Relaxed structures: Ti8Cr

In Ti8Cr, every Ti atom was replaced by V, Mo or Ta. Each began in the structure of Ti8Cr, and the atoms and the lattice relaxed within its symmetry.

Ti8Cr (I4/mmm), unstable to distortion according to a learned potential, relaxed in BEEF-vdW (VASP):
{"group": "I4/mmm", "cell": {"a": 9.765, "c": 3.124}, "sites": [["Cr", "2a", 0, 0, 0], ["Ti", "8h", 0.1526, 0.1526, 0.5], ["Ti", "8i", 0, 0.3346, 0]]}

V8Cr (I4/mmm), relaxed in r2SCAN (our DFT code):
{"group": "I4/mmm", "cell": {"a": 8.904, "c": 2.955}, "sites": [["Cr", "2a", 0, 0, 0], ["V", "8h", 0.1624, 0.1624, 0.5], ["V", "8i", 0, 0.3341, 0]]}

V8Cr (I4/mmm), relaxed in BEEF-vdW (VASP):
{"group": "I4/mmm", "cell": {"a": 8.95, "c": 2.973}, "sites": [["Cr", "2a", 0, 0, 0], ["V", "8h", 0.1629, 0.1629, 0.5], ["V", "8i", 0, 0.3338, 0]]}

V8Cr (I4/mmm), relaxed in HSE06 (our DFT code):
{"group": "I4/mmm", "cell": {"a": 8.87, "c": 2.93}, "sites": [["Cr", "2a", 0, 0, 0], ["V", "8h", 0.1614, 0.1614, 0.5], ["V", "8i", 0, 0.3363, 0]]}

Mo8Cr (I4/mmm), relaxed in BEEF-vdW (VASP):
{"group": "I4/mmm", "cell": {"a": 9.41, "c": 3.142}, "sites": [["Cr", "2a", 0, 0, 0], ["Mo", "8h", 0.1637, 0.1637, 0.5], ["Mo", "8i", 0, 0.3312, 0]]}

Ta8Cr (I4/mmm), relaxed in r2SCAN (our DFT code):
{"group": "I4/mmm", "cell": {"a": 9.801, "c": 3.25}, "sites": [["Cr", "2a", 0, 0, 0], ["Ta", "8h", 0.1591, 0.1591, 0.5], ["Ta", "8i", 0, 0.3331, 0]]}

Ta8Cr (I4/mmm), relaxed in BEEF-vdW (VASP):
{"group": "I4/mmm", "cell": {"a": 9.856, "c": 3.271}, "sites": [["Cr", "2a", 0, 0, 0], ["Ta", "8h", 0.1596, 0.1596, 0.5], ["Ta", "8i", 0, 0.333, 0]]}

V8Cr (I4/mmm), held on the lattice of Ti8Cr, relaxed in r2SCAN (our DFT code):
{"group": "I4/mmm", "cell": {"a": 9.75, "c": 3.133}, "sites": [["Cr", "2a", 0, 0, 0], ["V", "8h", 0.1574, 0.1574, 0.5], ["V", "8i", 0, 0.3321, 0]]}

V8Cr (I4/mmm), held on the lattice of Ti8Cr, relaxed in PBEsol (our DFT code):
{"group": "I4/mmm", "cell": {"a": 9.647, "c": 3.081}, "sites": [["Cr", "2a", 0, 0, 0], ["V", "8h", 0.1587, 0.1587, 0.5], ["V", "8i", 0, 0.3313, 0]]}

V8Cr (I4/mmm), held on the lattice of Ti8Cr, relaxed in BEEF-vdW (VASP):
{"group": "I4/mmm", "cell": {"a": 9.767, "c": 3.123}, "sites": [["Cr", "2a", 0, 0, 0], ["V", "8h", 0.1589, 0.1589, 0.5], ["V", "8i", 0, 0.3318, 0]]}

V8Cr (I4/mmm), held on the lattice of Ti8Cr, relaxed in HSE06 (our DFT code):
{"group": "I4/mmm", "cell": {"a": 9.857, "c": 3.086}, "sites": [["Cr", "2a", 0, 0, 0], ["V", "8h", 0.153, 0.153, 0.5], ["V", "8i", 0, 0.3307, 0]]}
